Relaxed structures from a DFT study of a regular Si-N bond near the interface of nitrided SiO2 on Si(001)

They can include metastable forms and reference structures, such as a clean host or a free molecule. Learned potentials proposed many of the starting structures, and made any amorphous part.

A reaction's end (H7N9O79Si169), relaxed in r2SCAN:
264
Lattice="12.1738 0 0 0 12.1738 0 0.1774 0.0424 29.7856" pbc="T T T"
O 0.737 5.779 0.132
O 4.833 9.854 0.18
O 7.203 2.579 0.284
Si 10.678 11.704 0.336
Si 1.584 0.285 0.368
Si 8.754 3.029 0.532
Si 4.023 5.384 0.551
Si 10.754 7.874 0.574
Si 6.344 10.345 0.602
Si 5.774 1.9 0.66
O 1.267 3.421 0.656
Si 8.475 6.997 0.705
Si 3.391 9.279 0.739
Si 0.063 6.349 1.557
Si 9.782 1.254 1.727
Si 1.399 2.208 1.748
Si 10.941 9.864 1.801
Si 4.85 3.66 1.891
Si 8.607 4.958 1.851
Si 3.749 7.29 1.88
Si 7.339 8.636 1.899
Si 6.108 0.028 1.992
Si 2.403 10.945 1.974
Si 11.633 1.842 3.096
Si 10.548 5.442 3.074
Si 1.83 6.761 3.124
Si 8.023 0.619 3.213
Si 3.075 2.973 3.244
Si 6.738 4.327 3.178
Si 5.552 7.922 3.242
Si 9.16 9.284 3.235
Si 0.585 10.304 3.25
Si 4.239 11.649 3.292
Si 9.856 7.332 4.436
Si 0.031 0.033 4.529
Si 7.381 2.485 4.521
Si 11.053 3.657 4.51
Si 2.429 4.89 4.48
Si 6.154 6.11 4.588
Si 1.253 8.514 4.589
Si 4.899 9.771 4.565
Si 3.705 1.256 4.682
Si 8.583 11.033 4.651
Si 1.838 0.635 5.946
Si 5.578 1.88 5.939
Si 9.209 3.092 5.88
Si 0.659 4.29 5.905
Si 4.275 5.506 5.868
Si 8.029 6.733 5.859
Si 11.6 7.928 5.915
Si 3.09 9.151 5.925
Si 6.727 10.397 5.932
Si 10.428 11.624 5.959
Si 7.384 8.551 7.242
Si 6.151 0.047 7.298
Si 9.806 1.285 7.28
Si 1.264 2.486 7.286
Si 4.929 3.717 7.262
Si 8.614 4.924 7.252
Si 0.052 6.115 7.274
Si 3.703 7.321 7.27
Si 11.025 9.766 7.283
Si 2.479 10.978 7.283
Si 7.988 0.655 8.637
Si 3.105 3.106 8.623
Si 6.768 4.334 8.609
Si 10.414 5.535 8.646
Si 1.879 6.732 8.64
Si 5.553 7.94 8.607
Si 9.186 9.17 8.63
Si 4.311 11.61 8.63
Si 11.619 1.891 8.651
Si 0.675 10.362 8.653
Si 0.067 0.039 9.975
Si 3.707 1.281 9.963
Si 7.384 2.501 9.965
Si 11.035 3.726 10.005
Si 2.521 4.93 10.014
Si 6.18 6.148 10.002
Si 9.796 7.36 10.016
Si 1.276 8.541 10.028
Si 4.925 9.768 9.973
Si 8.585 10.993 9.99
Si 1.893 0.673 11.324
Si 5.543 1.889 11.294
Si 9.202 3.132 11.339
Si 6.747 10.376 11.335
Si 10.424 11.598 11.33
Si 0.692 4.32 11.367
Si 4.36 5.568 11.373
Si 7.986 6.748 11.401
Si 11.61 7.97 11.395
Si 3.111 9.164 11.369
Si 6.107 0.05 12.633
Si 9.847 1.287 12.624
Si 1.319 2.486 12.708
Si 5.005 3.716 12.672
Si 12.223 6.128 12.735
Si 2.474 11.022 12.68
Si 8.599 4.915 12.772
Si 3.764 7.385 12.784
Si 7.36 8.582 12.751
Si 11.008 9.815 12.759
Si 7.974 0.702 13.874
Si 11.652 1.857 14.039
Si 3.202 3.104 14.003
Si 4.296 11.595 14.028
Si 6.773 4.283 14.133
Si 10.439 5.476 14.148
Si 1.878 6.761 14.058
Si 9.174 9.202 14.118
Si 0.667 10.486 14.096
Si 5.592 7.994 14.207
Si 2.515 4.894 15.342
Si 8.547 11.163 15.314
Si 3.791 1.276 15.357
Si 7.42 2.397 15.396
Si 9.86 7.346 15.44
Si 1.351 8.655 15.377
Si 12.22 0.112 15.536
Si 11.022 3.597 15.493
Si 6.174 6.07 15.538
Si 5.003 9.918 15.548
Si 5.77 1.287 16.638
Si 11.603 8.397 16.628
H 10.998 9.76 16.571
Si 10.119 0.073 16.683
Si 1.919 0.993 16.729
Si 9.361 2.45 16.738
Si 0.858 3.915 16.68
Si 4.127 5.857 16.743
Si 6.65 11.221 16.718
Si 7.981 6.931 16.785
Si 3.219 8.955 16.772
O 3.676 7.404 17.023
O 7.314 8.45 17.068
O 1.424 2.476 17.268
O 0.593 4.935 17.92
O 2.467 0.077 17.992
H 5.563 1.848 17.998
O 9.022 3.141 18.238
O 4.017 5.17 18.223
N 9.955 11.443 18.248
O 0.429 10.809 18.346
N 2.931 9.525 18.416
N 7.189 10.746 18.379
H 10.056 7.349 18.639
Si 6.987 9.049 18.555
Si 1.993 10.919 18.795
Si 11.377 7.93 18.898
O 5.456 8.735 18.92
Si 8.129 6.555 19.126
Si 8.455 11.626 19.122
Si 11.25 10.857 19.228
O 8.048 1.017 19.351
O 6.68 5.86 19.443
Si 0.598 5.28 19.496
O 7.932 8.164 19.549
Si 8.288 2.602 19.599
O 0.173 6.845 19.637
Si 3.993 8.738 19.574
Si 3.608 5.586 19.745
O 6.83 3.283 19.867
O 3.615 7.203 19.952
N 11.159 9.27 19.994
O 2.096 5.076 20.086
O 11.644 4.355 20.205
N 9.278 5.868 20.194
O 1.972 11.096 20.405
O 11.272 11.962 20.438
Si 6.307 4.693 20.499
O 8.799 11.067 20.614
O 4.692 4.802 20.683
N 9.302 3.041 20.945
Si 10.156 4.57 20.855
H 9.387 6.602 20.906
O 4.029 9.643 20.927
Si 10.062 11.652 21.481
Si 2.931 10.618 21.621
Si 10.909 9.046 21.704
O 7.127 4.921 21.883
O 9.594 8.177 22.115
O 3.492 11.982 22.275
O 9.603 0.694 22.354
O 10.422 5.134 22.372
O 10.627 10.479 22.407
Si 9.232 2.242 22.483
O 12.174 8.45 22.52
O 2.218 9.761 22.777
O 5.827 0.456 23.164
O 7.786 2.22 23.235
Si 7.038 5.641 23.324
O 10.392 2.819 23.448
O 7.57 7.172 23.352
O 5.452 5.679 23.548
Si 4.271 0.315 23.582
O 0.419 4.322 23.641
Si 10.983 4.309 23.642
Si 8.873 8.113 23.597
Si 1.015 9.103 23.609
O 2.909 5.189 23.996
Si 6.942 1.148 24.117
O 3.838 1.776 24.171
O 8.501 9.572 24.24
O 7.813 4.777 24.461
H 9.784 7.443 24.519
O 1.499 7.91 24.587
O 0.378 10.236 24.559
Si 1.585 4.595 24.713
Si 4.361 5.43 24.675
O 7.862 12.136 24.657
O 4.045 11.388 24.75
O 10.383 4.884 25.024
O 10.296 11.418 25.078
Si 8.759 10.905 25.154
O 6.129 1.855 25.363
Si 4.596 2.438 25.476
O 4.697 4.059 25.477
O 1.888 3.267 25.569
Si 8.912 4.567 25.642
O 4.413 6.752 25.608
Si 11.672 10.887 25.733
O 1.113 5.637 25.829
Si 0.936 7.211 25.938
O 5.285 9.372 25.867
Si 4.289 10.637 26.144
O 8.919 3.062 26.245
O 11.535 7.431 26.174
Si 5.215 7.859 26.487
O 0.356 12.029 26.487
O 2.919 9.992 26.74
O 8.404 10.644 26.711
O 8.607 5.578 26.843
O 6.711 7.369 26.763
N 3.738 2.038 26.93
O 11.259 9.85 26.897
Si 2.257 2.918 27.105
O 1.708 7.734 27.245
O 9.227 8.11 27.155
O 4.811 11.725 27.245
Si 10.815 8.359 27.278
O 10.756 1.44 27.432
Si 8.115 6.981 27.447
Si 9.339 2.196 27.56
H 7.231 1.239 27.727
O 1.1 2.02 27.745
Si 12.21 0.823 27.752
N 8.199 0.961 27.834
O 4.295 7.997 27.818
Si 2.839 8.73 27.766
Si 4.182 0.823 28.056
O 2.309 4.24 28.062
Si 8.433 11.467 28.109
O 9.514 3.253 28.799
O 11.316 8.044 28.768
O 9.844 11.282 28.909
O 2.913 0.395 28.969
O 5.326 1.442 29.016
O 7.92 6.823 29.03
O 7.272 10.776 29
H 5.1 5.631 29.17
N 0.183 0.096 29.339
O 2.513 9.177 29.27
Si 2.076 4.705 29.615

A reaction's end (H7N9O79Si169), relaxed in HSE06:
264
Lattice="12.1738 0 0 0 12.1738 0 0.1774 0.0424 29.7856" pbc="T T T"
O 0.736 5.754 0.161
O 4.875 9.834 0.189
O 7.215 2.591 0.339
Si 10.7 11.732 0.345
Si 1.612 0.297 0.38
Si 8.762 3.047 0.578
Si 4.021 5.376 0.579
Si 10.766 7.881 0.617
Si 6.367 10.363 0.628
Si 5.78 1.914 0.683
O 1.284 3.401 0.669
Si 3.424 9.274 0.731
Si 8.494 6.992 0.752
Si 0.07 6.338 1.579
Si 9.793 1.26 1.753
Si 1.409 2.203 1.774
Si 10.943 9.881 1.819
Si 4.854 3.662 1.922
Si 8.611 4.961 1.907
Si 3.753 7.289 1.893
Si 7.35 8.641 1.919
Si 6.102 0.035 2.017
Si 2.421 10.934 1.969
Si 11.641 1.84 3.12
Si 10.559 5.44 3.106
Si 1.837 6.757 3.139
Si 8.027 0.614 3.229
Si 6.737 4.322 3.213
Si 3.08 2.967 3.268
Si 5.557 7.916 3.254
Si 9.168 9.286 3.255
Si 0.598 10.302 3.253
Si 4.237 11.641 3.309
Si 0.037 0.023 4.54
Si 7.379 2.472 4.543
Si 11.056 3.649 4.536
Si 2.43 4.883 4.496
Si 9.857 7.328 4.452
Si 6.147 6.104 4.611
Si 1.251 8.508 4.596
Si 4.898 9.759 4.575
Si 3.701 1.243 4.701
Si 8.579 11.026 4.67
Si 9.207 3.079 5.898
Si 0.664 4.278 5.922
Si 4.269 5.487 5.888
Si 8.028 6.722 5.873
Si 11.601 7.918 5.925
Si 3.088 9.134 5.933
Si 6.723 10.378 5.944
Si 1.837 0.619 5.962
Si 5.576 1.859 5.957
Si 10.431 11.611 5.967
Si 6.143 0.021 7.31
Si 9.807 1.268 7.289
Si 1.263 2.469 7.298
Si 4.917 3.69 7.28
Si 8.601 4.908 7.266
Si 0.047 6.102 7.282
Si 3.692 7.301 7.28
Si 7.375 8.532 7.256
Si 11.021 9.751 7.29
Si 2.474 10.956 7.29
Si 7.986 0.627 8.637
Si 3.096 3.07 8.648
Si 6.752 4.314 8.622
Si 10.409 5.514 8.648
Si 1.872 6.706 8.65
Si 5.539 7.913 8.617
Si 9.183 9.147 8.634
Si 4.303 11.579 8.64
Si 11.62 1.869 8.657
Si 0.672 10.335 8.658
Si 3.691 1.231 9.985
Si 7.37 2.469 9.958
Si 11.032 3.705 10.003
Si 2.509 4.902 10.024
Si 6.151 6.122 10.019
Si 9.787 7.334 10.016
Si 1.263 8.512 10.033
Si 4.902 9.734 9.982
Si 8.578 10.966 9.991
Si 0.065 12.186 9.973
Si 5.534 1.856 11.293
Si 9.194 3.096 11.316
Si 6.731 10.345 11.321
Si 10.425 11.565 11.32
Si 1.878 0.601 11.352
Si 0.684 4.287 11.375
Si 4.328 5.543 11.403
Si 7.973 6.721 11.392
Si 11.602 7.93 11.396
Si 3.089 9.123 11.387
Si 9.842 1.255 12.601
Si 6.086 12.183 12.623
Si 1.32 2.44 12.695
Si 4.995 3.679 12.674
Si 8.591 4.875 12.737
Si 12.218 6.094 12.746
Si 7.336 8.555 12.733
Si 11 9.777 12.745
Si 2.426 10.938 12.737
Si 3.713 7.358 12.826
Si 7.966 0.662 13.836
Si 11.658 1.799 14.008
Si 3.193 3.054 14.002
Si 4.275 11.554 14.023
Si 6.778 4.26 14.109
Si 10.421 5.417 14.115
Si 1.826 6.734 14.138
Si 9.158 9.188 14.074
Si 5.571 7.981 14.193
Si 0.615 10.349 14.178
Si 7.415 2.359 15.341
Si 8.531 11.132 15.286
Si 3.76 1.224 15.359
Si 2.529 4.84 15.351
Si 9.78 7.307 15.357
Si 12.191 0.045 15.506
Si 11.057 3.539 15.453
Si 6.174 6.058 15.499
Si 4.961 9.886 15.543
Si 1.177 8.524 15.589
Si 5.758 1.282 16.595
Si 9.374 2.388 16.646
Si 1.87 0.907 16.715
Si 0.891 3.852 16.686
Si 4.17 5.827 16.712
Si 7.935 7.001 16.735
Si 6.624 11.23 16.672
Si 10.118 12.171 16.671
Si 3.184 8.896 16.798
Si 11.361 8.107 16.871
H 10.79 9.483 16.909
H 10.455 5.495 17.031
O 3.707 7.364 17.005
O 7.238 8.507 17.018
O 1.4 2.391 17.254
H 10.135 5.045 17.531
H 5.583 1.842 17.961
O 0.745 4.862 17.953
O 2.332 12.144 17.982
O 9.044 3.187 18.089
O 4.218 5.175 18.209
N 9.965 11.36 18.23
N 7.188 10.828 18.337
N 3.001 9.489 18.441
O 0.415 10.482 18.382
Si 7.03 9.13 18.516
Si 1.955 10.802 18.812
Si 8.4 6.729 19.045
O 5.558 8.769 19.029
Si 8.477 11.684 19.082
Si 11.176 7.49 19.235
Si 11.196 10.594 19.2
O 8.195 1.107 19.292
O 8.115 8.317 19.423
Si 8.39 2.708 19.496
Si 0.835 5.235 19.518
O 7.139 5.873 19.559
Si 4.064 8.75 19.609
Si 3.804 5.599 19.724
N 9.932 6.251 19.717
O 0.419 6.803 19.676
O 6.918 3.315 19.853
O 3.721 7.201 19.937
N 10.961 9.038 20.047
O 2.332 5.004 20.075
O 11.866 4.375 20.277
O 1.975 11.056 20.405
O 11.34 11.719 20.378
Si 6.543 4.743 20.535
O 8.766 11.163 20.593
Si 10.358 4.826 20.714
O 4.943 4.923 20.66
N 9.388 3.323 20.792
O 4.028 9.621 20.979
Si 10.087 11.692 21.405
Si 2.907 10.588 21.64
Si 10.725 9.038 21.783
O 7.321 4.987 21.938
O 9.825 0.917 22.063
O 9.418 8.217 22.249
Si 9.303 2.412 22.301
O 10.492 5.343 22.262
O 3.472 11.943 22.308
O 10.478 10.52 22.416
O 12.025 8.495 22.581
O 2.142 9.729 22.759
O 7.844 2.233 23.026
O 5.836 0.516 23.081
O 10.373 3.01 23.336
Si 7.042 5.647 23.386
Si 10.985 4.483 23.548
O 5.445 5.542 23.473
O 7.439 7.209 23.535
Si 4.303 0.317 23.565
O 0.417 4.436 23.633
Si 0.926 9.127 23.614
Si 8.734 8.175 23.725
Si 6.979 1.232 23.981
O 2.894 5.254 24.011
O 3.842 1.764 24.166
O 8.37 9.65 24.318
O 7.785 4.779 24.534
O 7.905 0.074 24.573
Si 4.37 5.437 24.64
O 1.394 7.93 24.591
O 0.353 10.292 24.562
Si 1.574 4.654 24.727
H 9.66 7.543 24.658
O 4.167 11.394 24.748
O 10.359 5.026 24.928
O 10.269 11.441 25.094
O 6.176 1.962 25.225
Si 8.714 10.997 25.165
Si 4.621 2.462 25.436
O 4.658 4.082 25.478
O 4.525 6.788 25.512
O 1.888 3.314 25.563
Si 8.957 4.637 25.649
Si 11.643 10.915 25.746
O 1.106 5.673 25.865
O 5.35 9.392 25.914
Si 0.88 7.241 25.961
O 11.484 7.426 26.244
Si 4.354 10.66 26.157
O 9.037 3.147 26.273
Si 5.251 7.865 26.48
O 0.324 12.049 26.505
O 2.975 10.016 26.727
O 8.351 10.779 26.723
O 6.721 7.367 26.841
N 3.776 2.06 26.907
O 8.683 5.651 26.852
O 11.247 9.865 26.9
Si 2.288 2.939 27.087
O 1.672 7.812 27.231
O 9.202 8.188 27.26
Si 10.798 8.394 27.333
O 4.838 11.76 27.259
O 10.796 1.513 27.493
Si 8.135 7.006 27.506
Si 9.388 2.277 27.603
O 1.154 2.014 27.723
Si 2.853 8.751 27.739
Si 12.233 0.851 27.771
H 7.267 1.352 27.806
O 4.269 7.951 27.765
N 8.231 1.056 27.872
Si 4.206 0.862 28.059
O 2.328 4.236 28.079
Si 8.443 11.558 28.139
O 11.32 8.093 28.816
O 9.527 3.317 28.855
O 9.866 11.344 28.907
O 2.946 0.44 28.989
O 5.343 1.489 29.024
O 7.951 6.783 29.08
O 7.308 10.859 29.055
H 5.099 5.622 29.201
O 2.565 9.192 29.251
N 0.209 0.122 29.357
Si 2.08 4.689 29.633

A reaction's end (H7N9O79Si169), relaxed in HSE06:
264
Lattice="12.1738 0 0 0 12.1738 0 0.1774 0.0424 29.7856" pbc="T T T"
O 0.724 5.757 0.164
O 4.852 9.83 0.197
O 7.201 2.578 0.318
Si 10.682 11.723 0.346
Si 1.582 0.295 0.376
Si 8.75 3.031 0.553
Si 4.008 5.375 0.571
Si 10.753 7.874 0.597
Si 6.352 10.347 0.623
Si 5.766 1.908 0.672
O 1.273 3.401 0.666
Si 8.48 6.993 0.73
Si 3.406 9.268 0.746
Si 0.058 6.343 1.58
Si 9.783 1.258 1.747
Si 1.396 2.203 1.77
Si 10.94 9.873 1.809
Si 4.848 3.661 1.912
Si 8.606 4.956 1.876
Si 3.747 7.283 1.899
Si 7.343 8.636 1.916
Si 6.098 0.031 2.004
Si 2.407 10.94 1.968
Si 11.631 1.843 3.116
Si 10.547 5.441 3.093
Si 1.828 6.76 3.141
Si 8.019 0.617 3.222
Si 6.736 4.326 3.196
Si 9.165 9.286 3.246
Si 3.074 2.97 3.261
Si 5.553 7.918 3.255
Si 0.588 10.304 3.252
Si 4.232 11.646 3.3
Si 9.858 7.332 4.445
Si 0.033 0.029 4.537
Si 7.38 2.481 4.533
Si 11.055 3.656 4.528
Si 2.429 4.888 4.493
Si 6.155 6.109 4.603
Si 1.253 8.516 4.597
Si 4.898 9.769 4.571
Si 3.703 1.25 4.695
Si 8.582 11.032 4.66
Si 5.579 1.873 5.948
Si 9.209 3.088 5.89
Si 0.662 4.286 5.917
Si 4.276 5.501 5.878
Si 8.033 6.73 5.868
Si 11.602 7.926 5.923
Si 3.091 9.147 5.932
Si 6.727 10.391 5.938
Si 1.838 0.629 5.956
Si 10.429 11.62 5.965
Si 7.386 8.547 7.247
Si 6.154 0.04 7.304
Si 9.81 1.281 7.287
Si 1.267 2.48 7.294
Si 4.93 3.71 7.269
Si 8.616 4.92 7.259
Si 0.055 6.113 7.28
Si 3.705 7.316 7.275
Si 11.027 9.763 7.288
Si 2.482 10.972 7.289
Si 7.993 0.649 8.641
Si 3.108 3.099 8.63
Si 6.77 4.327 8.614
Si 10.418 5.529 8.65
Si 1.882 6.725 8.644
Si 5.556 7.931 8.609
Si 9.19 9.163 8.633
Si 4.315 11.601 8.634
Si 11.623 1.884 8.657
Si 0.679 10.355 8.656
Si 0.075 0.032 9.977
Si 3.715 1.272 9.965
Si 7.388 2.494 9.968
Si 11.041 3.72 10.008
Si 2.524 4.923 10.018
Si 6.182 6.14 10.003
Si 9.801 7.352 10.017
Si 1.278 8.533 10.028
Si 4.929 9.757 9.973
Si 8.591 10.986 9.989
Si 1.903 0.662 11.324
Si 5.548 1.88 11.297
Si 9.209 3.123 11.338
Si 6.753 10.364 11.329
Si 10.432 11.586 11.326
Si 0.696 4.313 11.372
Si 4.363 5.56 11.375
Si 7.99 6.737 11.398
Si 11.615 7.957 11.395
Si 3.114 9.153 11.367
Si 6.115 0.035 12.627
Si 9.856 1.274 12.616
Si 1.332 2.477 12.705
Si 5.008 3.708 12.673
Si 12.227 6.12 12.741
Si 7.366 8.572 12.742
Si 2.483 11.009 12.677
Si 8.608 4.906 12.768
Si 3.763 7.376 12.782
Si 11.018 9.802 12.754
Si 7.985 0.681 13.862
Si 11.666 1.837 14.024
Si 3.208 3.099 14.01
Si 4.308 11.581 14.023
Si 6.784 4.269 14.125
Si 1.882 6.75 14.067
Si 9.184 9.187 14.106
Si 0.679 10.465 14.09
Si 10.441 5.467 14.152
Si 5.594 7.992 14.193
Si 3.805 1.262 15.347
Si 8.562 11.142 15.302
Si 7.429 2.374 15.375
Si 2.515 4.886 15.359
Si 9.859 7.343 15.444
Si 1.361 8.644 15.387
Si 12.234 0.093 15.519
Si 11.034 3.572 15.474
Si 6.176 6.068 15.51
Si 5.019 9.91 15.545
Si 5.787 1.265 16.622
Si 11.603 8.402 16.632
H 10.998 9.767 16.562
Si 10.14 0.04 16.665
Si 1.931 0.972 16.712
Si 9.381 2.391 16.695
Si 0.855 3.888 16.688
Si 4.146 5.857 16.734
Si 6.676 11.204 16.712
Si 7.954 6.953 16.768
Si 3.239 8.95 16.777
O 3.703 7.402 17.016
O 7.278 8.46 17.065
O 1.43 2.449 17.252
O 2.48 0.056 17.969
H 5.58 1.835 17.978
O 0.555 4.866 17.954
O 9.073 3.047 18.2
O 4.075 5.176 18.218
N 9.982 11.457 18.251
N 2.958 9.519 18.422
N 7.227 10.745 18.371
O 0.447 10.789 18.351
Si 7.015 9.054 18.567
H 10.057 7.401 18.663
H 9.937 5.348 18.832
Si 2.012 10.911 18.791
Si 11.395 7.941 18.91
O 5.492 8.77 18.978
Si 8.146 6.557 19.087
Si 8.479 11.641 19.121
Si 11.269 10.857 19.235
O 8.034 1.016 19.354
Si 0.631 5.258 19.518
O 6.706 5.94 19.52
O 7.991 8.161 19.527
Si 8.322 2.598 19.578
O 0.175 6.819 19.613
Si 4.015 8.742 19.592
N 9.39 5.512 19.674
Si 3.659 5.587 19.737
O 6.883 3.326 19.829
O 3.655 7.2 19.948
N 11.176 9.272 20.005
O 2.144 5.081 20.063
O 11.718 4.338 20.295
O 1.996 11.112 20.393
O 11.302 11.965 20.439
Si 6.354 4.711 20.5
O 8.831 11.097 20.615
O 4.738 4.795 20.674
Si 10.175 4.519 20.826
N 9.328 2.996 20.943
O 4.008 9.626 20.956
Si 10.098 11.661 21.487
Si 2.916 10.617 21.628
Si 10.876 9.036 21.709
O 7.214 4.955 21.863
O 9.541 8.215 22.117
O 10.33 5.171 22.316
O 3.484 11.97 22.291
O 9.67 0.69 22.392
O 10.645 10.48 22.404
Si 9.257 2.227 22.487
O 12.132 8.43 22.534
O 2.16 9.774 22.764
O 5.817 0.474 23.156
O 7.806 2.199 23.227
Si 7.041 5.646 23.317
O 10.398 2.87 23.429
O 7.537 7.184 23.389
O 5.445 5.624 23.48
Si 4.268 0.316 23.588
O 0.378 4.423 23.627
Si 10.94 4.378 23.601
Si 8.841 8.137 23.595
Si 0.97 9.11 23.607
O 2.891 5.222 23.983
Si 6.934 1.155 24.111
O 3.822 1.772 24.172
O 8.457 9.586 24.257
O 7.775 4.777 24.473
H 9.768 7.482 24.512
Si 4.36 5.438 24.63
O 1.466 7.929 24.591
O 0.343 10.239 24.565
Si 1.561 4.638 24.7
O 7.832 12.141 24.673
O 4.065 11.392 24.759
O 10.333 4.941 24.981
O 10.264 11.411 25.093
Si 8.726 10.91 25.171
O 6.117 1.882 25.34
O 4.672 4.074 25.448
Si 4.582 2.455 25.46
O 4.472 6.774 25.536
O 1.865 3.304 25.55
Si 8.891 4.588 25.64
Si 11.64 10.884 25.743
O 1.119 5.666 25.838
Si 0.912 7.234 25.944
O 5.295 9.392 25.895
O 11.513 7.428 26.195
Si 4.298 10.656 26.162
O 8.938 3.091 26.257
Si 5.219 7.866 26.474
O 0.32 12.024 26.498
O 8.384 10.666 26.733
O 8.587 5.592 26.845
O 6.702 7.384 26.808
O 2.933 10.008 26.757
N 3.728 2.07 26.921
O 11.24 9.845 26.907
Si 2.239 2.941 27.085
O 1.677 7.777 27.243
O 9.215 8.114 27.185
Si 10.801 8.358 27.299
O 4.796 11.761 27.254
O 10.754 1.466 27.451
Si 8.106 6.984 27.473
Si 9.34 2.221 27.574
H 7.232 1.262 27.73
O 1.096 2.021 27.71
Si 12.201 0.833 27.754
N 8.198 0.985 27.84
O 4.266 7.961 27.781
Si 2.837 8.736 27.762
Si 4.17 0.863 28.059
O 2.284 4.241 28.071
Si 8.432 11.493 28.126
O 9.504 3.264 28.822
O 11.3 8.048 28.79
O 9.844 11.315 28.921
O 2.908 0.44 28.981
O 5.31 1.483 29.022
O 7.285 10.806 29.035
O 7.934 6.807 29.055
H 5.086 5.628 29.194
N 0.182 0.119 29.348
O 2.54 9.167 29.273
Si 2.063 4.692 29.628
